Relaxed structures from a DFT study of these cases:
- RuO4 adsorbed on a full inhibitor layer of octylphosphonic acid (bound by OctPO3H2 + OH* → PC8H18O3* + H2O; 4.1 per nm²) on amorphous SiO2 with 4.1 OH per nm²
- RuO4 adsorbed on a full inhibitor layer of octylphosphonic acid (bound by OctPO3H2 + OH* → PC8H18O3* + H2O; 4.1 per nm²), less one molecule per cell, on amorphous SiO2 with 4.1 OH per nm²
- the reaction [C8H17O3P]H* + RuO4 → [C8H17O3P]ORuO2(OH)* at a full inhibitor layer of octylphosphonic acid (bound by OctPO3H2 + OH* → PC8H18O3* + H2O; 4.1 per nm²), less one molecule per cell, on amorphous SiO2 with 4.1 OH per nm²
- the reaction O-H* + RuO4 → O-RuO3(OH)* at a full inhibitor layer of octylphosphonic acid (bound by OctPO3H2 + OH* → PC8H18O3* + H2O; 4.1 per nm²), less one molecule per cell, on amorphous SiO2 with 4.1 OH per nm²

They can include metastable forms and reference structures, such as a clean host or a free molecule. Learned potentials proposed many of the starting structures, and made any amorphous part.

A slab (C48H114O76P6RuSi29), relaxed in r2SCAN+rVV10 with the first 34 atoms held:
274
Lattice="12.0481 0 0 -0.1842 12.0409 0 0 0 35" pbc="T T F"
H 6.495 8.504 6
H 1.397 2.37 6.221
H 5.891 4.253 6.189
H 11.44 11.547 6.236
O 0.269 11.591 6.618
O 0.771 2.226 6.933
O 8.161 3.645 7.092
H 10.633 4.226 7.212
Si 6.606 3.958 7.436
Si 6.571 8.685 7.449
Si 0.771 0.764 7.654
O 7.192 10.182 7.743
H 2.94 4.14 7.884
Si 9.444 3.98 8.027
O 5.941 2.668 8.147
O 7.549 7.546 8.092
O 5.076 8.57 8.086
O 2.237 0.405 8.21
O 6.488 5.182 8.481
O 9.145 0.083 8.704
O 11.695 0.874 8.784
O 9.067 5.368 8.81
O 3.884 10.753 8.875
O 9.703 2.679 8.951
Si 7.654 6.183 8.968
Si 7.948 10.878 9.001
Si 3.326 0.06 9.346
Si 10.2 1.178 9.301
Si 4.285 9.267 9.312
O 8.806 9.659 9.647
O 2.968 8.441 9.835
O 6.863 11.426 10.101
O 5.329 9.28 10.562
O 2.308 11.819 10.685
Si 2.986 4.293 9.33
O 2.924 5.884 9.491
O 4.47 1.172 9.666
Si 5.359 2.531 9.686
O 4.371 3.765 9.976
O 1.785 3.549 10.13
O 7.35 6.425 10.548
Si 2.823 7.031 10.595
O 10.283 1.071 10.906
O 6.47 2.652 10.903
Si 9.218 9.472 11.203
O 1.391 6.864 11.339
O 10.722 9.977 11.422
O 11.703 3.233 11.53
O 4.138 7.013 11.559
O 9.002 3.17 11.746
Si 1.272 3.312 11.652
O 8.999 7.978 11.741
Si 7.113 11.463 11.689
Si 10.409 2.354 11.898
Si 4.951 8.39 11.903
Si 7.666 7.078 11.998
Si 1.995 0.309 12.124
Si 7.576 2.463 12.092
O 8.259 10.421 12.08
O 7.822 0.865 12.155
O 1.96 1.939 12.22
O 0.294 11.861 12.3
O 6.394 7.992 12.504
O 1.626 4.602 12.584
O 5.824 11.078 12.589
Si 11.454 10.594 12.717
Si 1.114 6.138 12.775
O 3.894 9.204 12.835
O 7.952 6.066 13.212
O 0.333 9.382 13.232
O 11.622 6.177 13.324
O 2.704 11.603 13.261
O 10.63 1.828 13.398
O 7.332 2.822 13.69
O 1.873 7.162 13.803
O 10.388 11.194 13.804
Si 3.291 10.241 13.925
Si 5.88 11.177 14.21
Si 10.354 0.638 14.436
Si 1.098 8.498 14.354
O 6.248 0.674 14.517
O 4.066 4.882 14.542
O 7.148 10.26 14.707
Si 7.948 6.373 14.85
Si 11.068 6.67 14.792
O 9.535 7.052 14.797
Si 7.438 1.689 14.867
H 3.134 4.705 14.857
O 6.322 5.719 14.935
O 2.241 9.492 14.913
O 4.532 10.64 14.875
O 8.845 0.881 14.986
O -0.066 7.931 15.326
O 7.3 7.849 15.429
O 1.641 4.526 15.453
O 11.464 0.828 15.613
H 9.8 9.478 15.637
P 5.011 5.424 15.658
H 4.496 7.75 15.664
O 11.352 5.486 15.897
P 7.475 9.295 15.885
O 8.446 5.312 16.054
H 3.196 6.765 16.296
C 4.28 6.92 16.345
O 7.029 2.147 16.392
P 0.558 4.692 16.445
C 9.093 9.665 16.445
H 9.103 10.74 16.641
H 4.669 2.91 16.847
O 5.177 4.413 16.782
H 10.93 3.381 16.941
O 11.956 3.365 16.927
P 11.789 0.177 17.029
O 4.607 1.915 17.009
O 6.447 9.523 17.004
O 11.599 10.75 17.046
O 9.457 3.282 17.094
H 2.058 0.069 17.231
H 1.57 1.764 17.162
H 6.198 10.519 17.15
O 5.908 11.915 17.154
P 6.021 1.345 17.345
P 8.696 4.55 17.378
H 6.467 4.389 17.506
H 3.865 9.229 17.506
C 1.324 0.796 17.592
H 10.219 1.605 17.653
H 1.461 6.518 17.711
H 8.959 7.912 17.718
H 10.529 8.709 17.677
C 9.455 8.888 17.719
C 4.707 7.263 17.776
H 5.783 7.448 17.807
C 1.134 5.499 17.939
O 10.639 0.777 17.956
H 3.159 4.747 17.955
O 7.321 4.384 18.083
H 10.399 6.069 18.159
C 3.952 8.486 18.305
H 4.526 6.401 18.42
H 1.983 3.615 18.577
C 2.261 4.674 18.572
C 9.581 5.511 18.616
H 0.292 5.577 18.63
H 2.923 8.188 18.55
H 9.493 10.675 18.878
C 6.408 1.72 19.043
H 8.532 1.999 18.968
H 8.877 6.236 19.028
C 9.102 9.659 18.988
H 8.048 0.32 19.079
C 1.323 0.833 19.128
H 8.013 9.743 19.079
H 5.502 9.672 19.221
H 3.276 1.709 19.326
H 6.201 2.766 19.268
H 10.809 3.871 19.305
C 7.823 1.325 19.45
H 3.081 12.004 19.393
H 0.752 1.706 19.464
C 4.581 9.164 19.523
H 0.606 12 19.521
H 5.674 1.112 19.584
H 11.58 8.252 19.601
C 2.72 0.855 19.727
C 10.085 4.577 19.726
H 3.899 9.953 19.863
H 11.588 9.975 19.871
H 4.723 5.035 20.004
C 2.572 5.104 20.001
H 9.251 3.97 20.097
H 2.603 6.199 20.057
H 3.964 3.482 20.264
C 11.209 9.03 20.28
C 9.682 9.062 20.267
H 5.674 7.535 20.443
H 9.286 8.054 20.441
C 3.89 4.544 20.522
H 11.513 5.981 20.535
H 1.753 4.789 20.658
C 4.895 8.261 20.71
H 10.156 1.66 20.907
C 10.721 5.313 20.898
C 8.023 1.358 20.958
H 4.007 7.674 20.976
H 9.492 12.023 20.975
H 1.578 7.873 21.076
H 9.337 9.669 21.115
H 1.683 9.615 21.216
C 2.704 0.903 21.251
H 7.789 2.362 21.339
H 7.306 0.679 21.437
C 9.436 0.975 21.374
H 11.957 3.63 21.407
H 9.978 5.959 21.378
H 4.671 1.725 21.531
H 4.445 12.016 21.465
H 2.104 0.068 21.636
H 2.191 1.818 21.582
C 1.26 8.721 21.694
C 11.789 8.804 21.667
H 6.207 9.681 21.679
C 4.097 0.851 21.861
C 11.305 4.35 21.924
C 5.333 9.064 21.93
C 4.059 4.706 22.028
H 5.881 3.563 22.104
H 6.124 5.296 22.05
H 11.379 7.879 22.093
H 4.533 9.772 22.186
H 3.711 5.704 22.33
H 11.462 9.618 22.329
H 10.497 3.753 22.365
H 3.404 3.993 22.545
C 5.495 4.514 22.495
H 0.837 5.654 22.581
C 9.628 0.974 22.883
H 11.746 1.347 22.892
H 11.136 11.69 22.857
C 0.053 5.03 23.03
H 6.583 7.667 22.996
H 2.899 8.471 23.106
C 1.813 8.573 23.104
H 4.874 7.432 23.248
C 5.641 8.208 23.155
H 8.919 0.272 23.338
C 11.044 0.612 23.306
H 9.373 1.964 23.286
C 4.12 0.796 23.381
H 1.285 3.318 23.391
O 9.218 7.111 23.397
H 5.871 11.925 23.528
H 6.089 1.631 23.575
H 11.444 5.715 23.579
H 1.393 7.695 23.601
H 1.558 9.443 23.716
H 3.379 11.956 23.727
H 3.589 1.668 23.789
O 8.923 9.822 23.772
C 5.537 0.758 23.94
C 0.696 4.03 23.984
C 5.655 4.532 24.009
H 7.71 5.219 24.042
H 7.543 3.465 24.082
H 5.06 3.72 24.443
C 7.108 4.4 24.447
H 5.233 5.462 24.408
C 5.689 9.013 24.446
H 6.453 9.794 24.404
H 11.959 3.438 24.471
Ru 9.418 8.38 24.488
H 2.375 5.245 24.557
H 4.731 9.512 24.618
C 11.225 0.533 24.815
H 0.776 11.345 24.798
H 1.284 1.035 24.852
O 11.039 8.495 24.929
C 1.592 4.655 25.049
C 0.616 0.252 25.22
H 10.379 11.796 25.215
H 10.889 1.473 25.269
H 5.897 8.383 25.312
C 5.586 0.717 25.459
H 7.208 4.413 25.534
H 2.11 3.855 25.589
H 0.395 6.401 25.563
H 6.614 0.691 25.827
H 4.885 11.876 25.846
H 5.101 1.598 25.89
O 8.491 8.082 25.859
C 0.841 5.53 26.045
H 0.732 0.193 26.304
H 0.037 4.967 26.527
H 1.505 5.898 26.829

A slab (C48H114O76P6RuSi29), relaxed in r2SCAN+rVV10 with the first 34 atoms held:
274
Lattice="12.0481 0 0 -0.1842 12.0409 0 0 0 35" pbc="T T F"
H 6.495 8.504 6
H 1.397 2.37 6.221
H 5.891 4.253 6.189
H 11.44 11.547 6.236
O 0.269 11.591 6.618
O 0.771 2.226 6.933
O 8.161 3.645 7.092
H 10.633 4.226 7.212
Si 6.606 3.958 7.436
Si 6.571 8.685 7.449
Si 0.771 0.764 7.654
O 7.192 10.182 7.743
H 2.94 4.14 7.884
Si 9.444 3.98 8.027
O 5.941 2.668 8.147
O 7.549 7.546 8.092
O 5.076 8.57 8.086
O 2.237 0.405 8.21
O 6.488 5.182 8.481
O 9.145 0.083 8.704
O 11.695 0.874 8.784
O 9.067 5.368 8.81
O 3.884 10.753 8.875
O 9.703 2.679 8.951
Si 7.654 6.183 8.968
Si 7.948 10.878 9.001
Si 3.326 0.06 9.346
Si 10.2 1.178 9.301
Si 4.285 9.267 9.312
O 8.806 9.659 9.647
O 2.968 8.441 9.835
O 6.863 11.426 10.101
O 5.329 9.28 10.562
O 2.308 11.819 10.685
Si 2.989 4.295 9.33
O 2.928 5.885 9.491
O 4.47 1.172 9.667
Si 5.36 2.531 9.686
O 4.373 3.766 9.976
O 1.788 3.553 10.133
O 7.347 6.426 10.547
Si 2.823 7.031 10.595
O 10.284 1.07 10.906
O 6.472 2.652 10.901
Si 9.216 9.471 11.204
O 1.39 6.861 11.337
O 10.719 9.976 11.428
O 11.704 3.234 11.523
O 4.136 7.015 11.562
O 9.006 3.169 11.742
Si 1.272 3.313 11.652
O 8.997 7.977 11.741
Si 7.112 11.463 11.69
Si 10.413 2.353 11.896
Si 4.95 8.392 11.904
Si 7.663 7.078 11.996
Si 1.992 0.309 12.122
Si 7.58 2.463 12.088
O 8.256 10.42 12.082
O 7.825 0.865 12.153
O 1.959 1.939 12.221
O 0.291 11.862 12.294
O 6.394 7.993 12.505
O 1.619 4.601 12.591
O 5.822 11.079 12.589
Si 11.453 10.595 12.72
Si 1.107 6.138 12.774
O 3.896 9.205 12.84
O 7.946 6.061 13.206
O 0.335 9.383 13.233
O 11.614 6.178 13.32
O 2.695 11.601 13.262
O 10.64 1.831 13.397
O 7.34 2.825 13.686
O 1.866 7.16 13.803
O 10.396 11.198 13.813
Si 3.287 10.241 13.927
Si 5.876 11.179 14.211
Si 10.37 0.645 14.441
Si 1.092 8.496 14.357
O 6.262 0.675 14.509
O 4.053 4.852 14.492
O 7.135 10.248 14.706
H 3.126 4.672 14.811
Si 7.933 6.365 14.843
Si 11.058 6.666 14.789
O 9.523 7.043 14.797
Si 7.45 1.69 14.861
O 6.3 5.714 14.916
O 2.239 9.488 14.915
O 4.524 10.654 14.876
O 8.86 0.888 14.989
O -0.077 7.926 15.323
O 7.288 7.839 15.43
O 1.639 4.521 15.485
O 11.486 0.842 15.614
P 4.984 5.399 15.619
H 4.436 7.721 15.636
H 9.786 9.462 15.652
O 11.339 5.478 15.89
P 7.459 9.285 15.887
O 8.42 5.304 16.048
H 3.154 6.712 16.273
C 4.235 6.883 16.31
O 7.04 2.152 16.382
C 9.074 9.667 16.45
P 0.544 4.698 16.461
H 9.083 10.747 16.62
O 5.144 4.386 16.742
H 4.678 2.89 16.847
P 11.835 0.165 17.013
O 4.631 1.897 17.034
H 10.916 3.4 16.979
O 11.943 3.376 16.959
O 6.423 9.504 17.002
O 11.622 10.737 17.001
H 2.126 0.13 17.062
O 9.448 3.306 17.131
O 5.947 11.906 17.128
H 6.189 10.502 17.15
P 6.052 1.335 17.34
H 1.564 1.789 17.286
P 8.66 4.562 17.385
H 6.431 4.378 17.483
C 1.386 0.754 17.571
H 3.814 9.168 17.567
H 10.286 1.591 17.684
H 1.462 6.536 17.693
C 4.69 7.202 17.735
H 5.764 7.402 17.734
H 10.496 8.726 17.713
C 9.424 8.92 17.745
H 8.915 7.953 17.769
C 1.092 5.538 17.947
O 10.715 0.766 17.976
O 7.276 4.381 18.07
H 3.074 4.672 18.067
H 10.336 6.101 18.185
C 3.94 8.396 18.333
H 4.547 6.319 18.363
C 9.504 5.552 18.628
H 0.227 5.674 18.602
H 2.927 8.075 18.604
C 2.159 4.703 18.666
H 1.811 3.667 18.75
H 8.208 0.396 18.855
H 9.509 10.73 18.855
C 6.478 1.673 19.035
H 8.577 2.098 18.996
H 8.788 6.286 19.006
C 9.075 9.734 18.988
C 1.474 0.552 19.094
H 7.989 9.865 19.05
H 3.314 11.873 19.147
H 5.426 9.685 19.214
H 6.233 2.698 19.313
C 7.922 1.314 19.376
H 3.357 1.561 19.371
H 10.724 3.941 19.389
H 0.856 11.621 19.357
C 2.895 0.606 19.641
H 5.789 1.009 19.568
H 0.853 1.306 19.592
C 4.624 9.022 19.554
H 11.439 8.184 19.698
C 9.97 4.639 19.77
H 11.563 9.915 19.859
H 2.695 6.298 20.011
H 5.933 7.377 20.032
H 9.129 4.022 20.107
C 2.456 5.231 20.062
H 3.903 9.663 20.075
H 4.545 4.745 20.289
C 11.122 9.026 20.327
C 9.602 9.158 20.299
C 5.224 8.036 20.549
H 9.136 8.187 20.512
H 10.034 0.115 20.594
H 3.456 3.408 20.613
H 11.331 6.073 20.638
H 1.545 5.152 20.67
C 3.586 4.488 20.76
C 8.149 1.121 20.869
H 10.181 1.82 20.922
C 10.536 5.391 20.966
H 4.442 7.38 20.954
H 1.637 9.352 21.066
H 9.29 9.822 21.115
H 7.569 0.257 21.216
C 2.948 0.41 21.155
C 9.62 0.922 21.209
H 1.343 7.635 21.202
H 4.74 11.597 21.207
H 6.675 9.442 21.286
H 4.885 1.291 21.434
H 7.761 1.988 21.421
H 9.759 6.025 21.41
H 2.238 11.524 21.423
H 2.392 1.219 21.65
H 11.83 3.78 21.556
C 4.369 0.362 21.704
C 1.157 8.595 21.698
C 5.954 8.722 21.696
C 11.703 8.853 21.725
C 11.091 4.446 22.023
H 7.398 7.164 22.001
H 11.197 8.029 22.245
C 3.641 4.768 22.256
H 5.242 9.311 22.29
H 11.495 9.754 22.315
H 11.701 11.984 22.326
H 10.287 3.789 22.384
H 3.725 5.847 22.429
H 4.769 2.987 22.599
C 6.684 7.74 22.603
C 9.87 0.614 22.677
H 5.734 4.445 22.665
H 2.683 4.467 22.698
H 0.479 5.827 22.828
H 11.766 1.597 22.883
H 9.228 11.69 22.933
C 11.35 0.593 23.032
C 4.766 4.02 22.959
H 5.962 7.013 22.992
H 2.877 8.403 23.02
C 1.802 8.595 23.077
C 4.463 0.177 23.213
C 11.736 5.162 23.201
H 6.295 11.468 23.235
H 9.361 1.361 23.303
H 6.36 1.163 23.401
H 8.159 9.122 23.385
H 3.816 11.265 23.499
H 1.661 9.559 23.573
C 5.9 0.221 23.72
H 3.879 0.959 23.715
H 0.988 3.534 23.702
H 10.992 5.809 23.68
H 1.359 7.831 23.722
C 7.411 8.415 23.757
O 7.792 3.227 23.932
H 1.501 11.765 24.126
C 0.287 4.201 24.22
H 7.926 7.69 24.391
H 6.713 8.974 24.386
C 11.632 0.136 24.456
C 4.644 4.002 24.479
H 11.549 3.546 24.618
H 11.124 11.134 24.569
H 3.65 3.623 24.747
C 1.053 0.267 24.831
H 1.368 1.314 24.806
H 4.169 6.107 24.757
H 5.354 3.276 24.889
H 5.877 5.732 24.933
H 1.81 5.512 24.98
H 11.019 0.723 25.149
C 4.868 5.357 25.135
C 6.009 0.084 25.232
Ru 8.377 3.7 25.441
C 1.006 4.882 25.38
O 8.873 5.309 25.374
H 7.048 0.136 25.566
H 5.416 11.17 25.572
H 5.452 0.876 25.739
H 11.686 6.548 25.712
H 1.072 11.922 25.831
O 9.687 2.723 25.853
H 1.495 4.119 25.993
H 4.744 5.304 26.219
C 0.089 5.721 26.262
O 7.161 3.521 26.589
H 11.323 5.111 26.664
H 0.633 6.145 27.108

A slab (C48H114O76P6RuSi29), relaxed in r2SCAN+rVV10 with the first 34 atoms held:
274
Lattice="12.0481 0 0 -0.1842 12.0409 0 0 0 35" pbc="T T F"
H 6.495 8.504 6
H 1.397 2.37 6.221
H 5.891 4.253 6.189
H 11.44 11.547 6.236
O 0.269 11.591 6.618
O 0.771 2.226 6.933
O 8.161 3.645 7.092
H 10.633 4.226 7.212
Si 6.606 3.958 7.436
Si 6.571 8.685 7.449
Si 0.771 0.764 7.654
O 7.192 10.182 7.743
H 2.94 4.14 7.884
Si 9.444 3.98 8.027
O 5.941 2.668 8.147
O 7.549 7.546 8.092
O 5.076 8.57 8.086
O 2.237 0.405 8.21
O 6.488 5.182 8.481
O 9.145 0.083 8.704
O 11.695 0.874 8.784
O 9.067 5.368 8.81
O 3.884 10.753 8.875
O 9.703 2.679 8.951
Si 7.654 6.183 8.968
Si 7.948 10.878 9.001
Si 3.326 0.06 9.346
Si 10.2 1.178 9.301
Si 4.285 9.267 9.312
O 8.806 9.659 9.647
O 2.968 8.441 9.835
O 6.863 11.426 10.101
O 5.329 9.28 10.562
O 2.308 11.819 10.685
Si 2.983 4.29 9.33
O 2.924 5.881 9.492
O 4.471 1.17 9.667
Si 5.358 2.53 9.686
O 4.367 3.761 9.978
O 1.777 3.543 10.122
O 7.351 6.427 10.548
Si 2.823 7.031 10.592
O 10.282 1.067 10.906
O 6.469 2.65 10.903
Si 9.225 9.472 11.2
O 1.386 6.873 11.326
O 10.729 9.985 11.406
O 11.7 3.224 11.542
Si 1.27 3.311 11.647
O 4.137 7.014 11.56
O 9.008 7.978 11.736
Si 7.113 11.453 11.692
O 8.999 3.163 11.754
Si 10.405 2.344 11.905
Si 4.953 8.39 11.903
Si 7.673 7.081 11.996
Si 2 0.314 12.124
Si 7.572 2.457 12.093
O 8.265 10.418 12.081
O 7.815 0.859 12.154
O 1.967 1.943 12.22
O 0.298 11.869 12.308
O 6.397 7.99 12.506
O 1.622 4.61 12.567
O 5.84 11.055 12.611
Si 11.457 10.594 12.706
Si 1.107 6.145 12.759
O 3.898 9.204 12.836
O 7.965 6.072 13.21
O 0.342 9.381 13.208
O 11.614 6.191 13.304
O 2.715 11.611 13.261
O 10.621 1.811 13.404
O 7.316 2.81 13.691
O 1.872 7.169 13.783
O 10.385 11.175 13.796
Si 3.296 10.243 13.924
Si 5.889 11.155 14.233
Si 1.099 8.504 14.338
Si 10.336 0.614 14.435
O 4.14 4.741 14.448
O 6.243 0.654 14.542
H 3.198 4.595 14.733
Si 11.069 6.684 14.776
O 9.536 7.071 14.797
O 7.138 10.222 14.753
Si 7.431 1.679 14.868
O 6.351 5.68 14.934
Si 7.964 6.358 14.852
O 2.236 9.5 14.904
O 4.53 10.63 14.887
O 8.826 0.855 14.974
O -0.067 7.945 15.31
O 1.665 4.544 15.389
H 4.506 7.688 15.476
O 7.307 7.815 15.493
O 11.416 0.794 15.629
P 5.009 5.369 15.589
H 9.804 9.465 15.694
O 11.369 5.493 15.866
H 3.129 6.715 15.949
P 7.476 9.267 15.94
O 8.503 5.256 16
C 4.195 6.874 16.139
H 2.076 0.382 16.275
O 7.047 2.155 16.394
P 0.575 4.676 16.379
C 9.094 9.674 16.493
H 9.086 10.759 16.642
H 4.666 2.889 16.792
O 11.968 3.33 16.795
O 5.145 4.41 16.761
O 4.619 1.89 16.941
H 10.947 3.363 16.874
P 11.922 0.15 16.991
O 9.475 3.265 17.143
O 6.445 9.483 17.066
O 11.672 10.725 17.054
C 1.558 0.725 17.178
H 1.593 1.812 17.171
H 6.216 10.471 17.223
O 5.97 11.923 17.209
P 6.033 1.357 17.344
P 8.719 4.547 17.362
H 3.938 9.339 17.435
H 6.479 4.408 17.47
C 4.42 7.238 17.605
H 1.54 6.428 17.697
H 2.56 8.311 17.727
H 10.478 1.622 17.769
H 5.483 7.405 17.794
H 10.532 8.742 17.757
C 9.465 8.961 17.804
C 1.136 5.432 17.903
H 8.933 8.007 17.876
O 7.326 4.429 18.045
H 3.115 4.566 18.039
C 3.609 8.467 18.01
O 10.957 0.828 18.068
H 10.417 6.081 18.139
H 4.127 6.391 18.233
C 2.234 0.137 18.418
H 3.291 0.41 18.374
H 2.001 11.086 18.369
H 1.831 3.494 18.552
C 2.171 4.534 18.588
C 9.587 5.538 18.591
H 0.27 5.562 18.555
H 9.633 10.793 18.889
C 6.316 1.819 19.044
H 8.879 6.274 18.98
C 9.158 9.817 19.029
H 8.471 1.909 19.102
H 8.076 9.99 19.086
H 6.14 2.886 19.178
H 10.777 3.892 19.348
H 7.809 0.322 19.463
C 3.68 8.762 19.504
H 5.168 10.319 19.514
H 5.503 1.292 19.563
C 7.661 1.395 19.627
C 1.643 0.614 19.742
H 1.51 1.704 19.725
C 10.054 4.621 19.732
H 5.837 8.703 19.662
H 2.875 9.453 19.77
H 0.639 0.197 19.879
H 11.523 8.254 19.876
C 2.387 4.913 20.046
C 5.004 9.34 19.986
H 9.2 4.036 20.093
H 2.58 5.99 20.13
H 3.476 7.84 20.064
H 11.638 9.987 20.093
H 4.478 4.441 20.254
C 9.638 9.226 20.349
H 3.404 3.067 20.459
H 9.162 8.249 20.52
C 11.153 9.085 20.49
H 1.459 4.727 20.602
H 11.537 5.948 20.583
C 3.52 4.134 20.696
H 3.493 0.711 20.846
C 2.512 0.222 20.926
C 10.667 5.364 20.911
H 2.529 11.188 20.875
O 7.081 6.491 21.019
C 7.717 1.696 21.119
H 9.285 9.872 21.162
H 7.656 2.783 21.276
H 9.956 6.106 21.295
H 9.858 1.599 21.418
C 5.051 9.49 21.501
H 6.569 11.007 21.513
H 9.026 0.07 21.641
H 6.82 1.282 21.601
H 11.763 3.654 21.628
H 1.301 7.724 21.604
H 7.187 9.387 21.693
H 1.567 9.451 21.684
C 8.947 1.149 21.833
H 4.232 10.14 21.833
C 11.564 8.876 21.944
C 11.078 4.415 22.029
H 4.859 8.513 21.968
C 6.371 10.048 22.009
C 1.005 8.632 22.145
C 3.562 4.303 22.208
H 0.893 0.077 22.325
C 1.887 0.541 22.274
H 1.719 1.625 22.358
H 10.195 3.867 22.379
H 10.999 8.035 22.367
H 4.53 2.417 22.54
H 5.63 3.772 22.534
H 3.708 5.362 22.462
H 11.262 9.758 22.526
H 2.583 4.027 22.623
Ru 7.337 6.41 22.683
C 4.635 3.458 22.877
H 0.593 5.637 22.856
O 7.942 4.892 23.096
O 8.444 7.593 23.138
C 11.738 5.12 23.205
C 8.858 1.396 23.332
H 2.745 11.03 23.336
H 3.698 0.561 23.449
C 2.721 0.06 23.454
H 8.78 2.476 23.515
O 5.881 6.674 23.489
C 6.407 10.234 23.52
H 11.067 5.905 23.581
C 1.393 8.511 23.613
H 7.915 0.97 23.697
H 2.466 8.335 23.734
H 5.646 10.951 23.843
H 10.948 1.307 23.871
H 7.38 10.597 23.86
H 0.676 3.364 23.969
H 6.201 9.292 24.038
H 9.933 11.803 23.963
H 0.862 7.687 24.095
C 10.001 0.836 24.166
H 1.142 9.426 24.157
C 4.577 3.5 24.398
C 0.051 4.184 24.35
H 5.617 1.628 24.742
H 3.593 3.139 24.723
H 11.186 3.711 24.735
H 4.644 4.542 24.733
C 2.034 0.286 24.791
H 6.664 3.043 24.775
H 0.884 11.811 24.782
H 1.8 1.353 24.898
C 5.675 2.674 25.056
H 1.717 5.309 25.109
C 0.78 4.886 25.49
C 9.758 1.048 25.657
H 9.602 2.119 25.841
H 0.178 5.737 25.829
H 8.815 0.559 25.931
H 2.896 10.788 25.898
H 3.815 0.346 26.028
C 2.676 11.856 25.979
H 5.603 2.699 26.145
H 11.814 1.064 26.341
H 1.703 3.127 26.369
H 10.877 11.511 26.377
C 10.881 0.536 26.546
C 1.069 3.967 26.669
H 2.153 12.019 26.924
H 0.144 3.549 27.075
H 1.581 4.495 27.476
H 10.647 0.67 27.604
